Relaxed structures: Cd(0001) on ZrN(110) (rock salt structure)

The metal film is strained to fit the substrate, and the learned potential PET-MAD placed it. DFT then relaxed the substrate's upper half and the film's two nearest planes, with the rest of the film rigid.

The strained film alone (52 Cd atoms), relaxed in r2SCAN+rVV10:
52
Lattice="-6.4731 4.5771 0 -9.7096 -9.1543 0 0 0 29.6929" pbc="T T F"
Cd -3.967 -0.862 15.941
Cd -0.993 -0.526 15.943
Cd -8.734 1.207 15.944
Cd -9.445 -6.879 16.036
Cd -14.177 -4.76 15.958
Cd -11.194 -4.411 15.956
Cd -8.211 -4.06 15.955
Cd -5.237 -3.709 15.952
Cd -12.943 -1.947 16.01
Cd -9.95 -1.59 15.98
Cd -6.965 -1.251 15.951
Cd -5.746 1.596 15.986
Cd -2.748 1.93 16.006
Cd -10.878 -7.913 18.684
Cd -12.611 -5.441 18.686
Cd -9.624 -5.094 18.682
Cd -6.636 -4.74 18.687
Cd -14.357 -2.984 18.686
Cd -11.363 -2.628 18.682
Cd -8.374 -2.278 18.67
Cd -5.388 -1.929 18.67
Cd -2.403 -1.568 18.676
Cd -10.119 0.194 18.687
Cd -7.131 0.535 18.674
Cd -4.156 0.896 18.685
Cd -5.895 3.362 18.687
Cd -12.431 -7.218 21.27
Cd -9.444 -6.865 21.27
Cd -14.174 -4.753 21.27
Cd -11.187 -4.401 21.27
Cd -8.199 -4.049 21.27
Cd -5.212 -3.697 21.27
Cd -12.929 -1.936 21.27
Cd -9.942 -1.584 21.27
Cd -6.954 -1.232 21.27
Cd -3.967 -0.88 21.27
Cd -0.979 -0.528 21.27
Cd -8.697 1.233 21.27
Cd -5.709 1.585 21.27
Cd -10.855 -7.922 24.055
Cd -12.597 -5.457 24.055
Cd -9.61 -5.105 24.055
Cd -6.622 -4.753 24.055
Cd -14.34 -2.992 24.055
Cd -11.353 -2.64 24.055
Cd -8.365 -2.288 24.055
Cd -5.377 -1.936 24.055
Cd -2.39 -1.584 24.055
Cd -10.108 0.176 24.055
Cd -7.12 0.528 24.055
Cd -4.133 0.88 24.055
Cd -5.875 3.345 24.055

The substrate's slab alone (42 N and 42 Zr atoms), relaxed in r2SCAN+rVV10:
84
Lattice="-6.4731 4.5771 0 -9.7096 -9.1543 0 0 0 29.6929" pbc="T T F"
Zr -11.327 -6.864 5.529
Zr -8.09 -6.864 5.529
N -14.564 -4.577 5.5
N -11.327 -4.577 5.5
N -8.091 -4.577 5.5
N -4.854 -4.577 5.5
Zr -11.327 -2.287 5.529
Zr -8.09 -2.287 5.529
Zr -4.854 -2.287 5.529
N -8.091 0.001 5.5
N -4.854 0.001 5.5
N -1.617 0.001 5.5
Zr -8.09 2.29 5.529
Zr -4.854 2.29 5.529
Zr -9.709 -9.153 6.931
Zr -12.945 -4.576 6.931
Zr -9.709 -4.576 6.931
Zr -6.472 -4.576 6.931
Zr -9.709 0.001 6.931
Zr -6.472 0.001 6.931
Zr -3.235 0.001 6.931
N -12.945 -6.865 6.994
N -9.709 -6.865 6.994
N -12.945 -2.287 6.994
N -9.709 -2.287 6.994
N -6.472 -2.287 6.994
N -3.236 -2.288 6.994
N -6.472 2.29 6.994
Zr -11.328 -6.866 8.633
Zr -8.091 -6.866 8.633
N -14.564 -4.577 8.634
N -11.328 -4.577 8.634
N -8.091 -4.577 8.634
N -4.855 -4.577 8.634
Zr -11.328 -2.288 8.633
Zr -8.091 -2.288 8.633
Zr -4.855 -2.288 8.633
N -8.091 0 8.634
N -4.855 0 8.634
N -1.618 0 8.634
Zr -8.091 2.289 8.633
Zr -4.855 2.289 8.633
N -9.709 -6.866 10.246
N -12.946 -2.288 10.246
N -9.709 -2.288 10.246
N -6.473 -2.288 10.246
N -3.236 -2.288 10.246
N -6.473 2.289 10.246
N -3.236 2.289 10.246
Zr -12.946 -4.577 10.288
Zr -9.709 -4.577 10.288
Zr -6.473 -4.577 10.288
Zr -9.709 0 10.288
Zr -6.473 0 10.288
Zr -3.236 0 10.288
Zr 0 0 10.288
N -14.565 -4.577 11.917
N -11.328 -4.577 11.917
N -8.091 -4.577 11.917
N -4.855 -4.577 11.917
N -8.091 0 11.917
N -4.855 0 11.917
N -1.618 0 11.917
Zr -11.328 -6.866 11.964
Zr -8.091 -6.866 11.964
Zr -11.328 -2.289 11.964
Zr -8.091 -2.289 11.964
Zr -4.855 -2.289 11.964
Zr -8.091 2.288 11.964
Zr -4.855 2.288 11.964
N -9.71 -6.866 13.398
Zr -12.946 -4.577 13.371
Zr -9.71 -4.577 13.371
Zr -6.473 -4.577 13.371
N -12.946 -2.288 13.398
N -9.71 -2.288 13.398
N -6.473 -2.288 13.398
N -3.237 -2.288 13.398
Zr -9.71 0 13.371
Zr -6.473 0 13.371
Zr -3.237 0 13.371
Zr 0 0 13.371
N -6.473 2.289 13.398
N -3.237 2.289 13.398

The strained film alone (52 Cd atoms), relaxed in r2SCAN+rVV10:
52
Lattice="-6.4731 4.5771 0 -9.7096 -9.1543 0 0 0 29.6929" pbc="T T F"
Cd -10.681 -7.423 15.962
Cd -7.694 -7.071 15.962
Cd -12.424 -4.958 15.962
Cd -9.437 -4.606 15.962
Cd -6.449 -4.254 15.962
Cd -11.179 -2.142 15.962
Cd -8.192 -1.79 15.962
Cd -5.204 -1.437 15.962
Cd -2.216 -1.085 15.962
Cd -9.934 0.675 15.962
Cd -6.947 1.027 15.962
Cd -3.959 1.379 15.962
Cd -5.702 3.844 15.962
Cd -9.105 -8.115 18.641
Cd -13.835 -6.003 18.641
Cd -10.848 -5.651 18.641
Cd -7.86 -5.299 18.641
Cd -12.59 -3.186 18.641
Cd -9.603 -2.834 18.641
Cd -6.615 -2.482 18.641
Cd -3.628 -2.13 18.641
Cd -11.346 -0.37 18.641
Cd -8.358 -0.018 18.641
Cd -5.37 0.335 18.641
Cd -2.383 0.687 18.641
Cd -7.113 2.799 18.641
Cd -10.678 -7.422 21.212
Cd -7.69 -7.07 21.212
Cd -12.421 -4.958 21.212
Cd -9.433 -4.606 21.212
Cd -6.446 -4.253 21.212
Cd -11.176 -2.141 21.212
Cd -8.188 -1.789 21.212
Cd -5.201 -1.437 21.212
Cd -2.213 -1.085 21.212
Cd -9.931 0.676 21.212
Cd -6.944 1.028 21.212
Cd -3.956 1.38 21.212
Cd -5.699 3.845 21.212
Cd -9.101 -8.126 23.997
Cd -13.832 -6.014 23.997
Cd -10.844 -5.662 23.997
Cd -7.856 -5.31 23.997
Cd -12.587 -3.197 23.997
Cd -9.599 -2.845 23.997
Cd -6.612 -2.493 23.997
Cd -3.624 -2.141 23.997
Cd -11.342 -0.381 23.997
Cd -8.354 -0.028 23.997
Cd -5.367 0.324 23.997
Cd -2.379 0.676 23.997
Cd -7.11 2.788 23.997
